Relaxed crystal structures

Cu3Cd (P63/mmc), relaxed in r2SCAN:
{"group": "P6_3/mmc", "cell": {"a": 5.39, "c": 4.306}, "sites": [["Cu", "6h", 0.8429, 0.6858, 0.25], ["Cd", "2c", "1/3", "2/3", 0.25]]}

MgCu3 (P63/mmc), relaxed in r2SCAN:
{"group": "P6_3/mmc", "cell": {"a": 5.291, "c": 4.284}, "sites": [["Cu", "6h", 0.8402, 0.6804, 0.25], ["Mg", "2c", "1/3", "2/3", 0.25]]}

MnCu3 (P63/mmc), relaxed in r2SCAN:
{"group": "P6_3/mmc", "cell": {"a": 5.192, "c": 4.228}, "sites": [["Cu", "6h", 0.8363, 0.6726, 0.25], ["Mn", "2c", "1/3", "2/3", 0.25]]}

Cu3Hg (P63/mmc), relaxed in r2SCAN:
{"group": "P6_3/mmc", "cell": {"a": 5.419, "c": 4.326}, "sites": [["Cu", "6h", 0.844, 0.688, 0.25], ["Hg", "2c", "1/3", "2/3", 0.25]]}
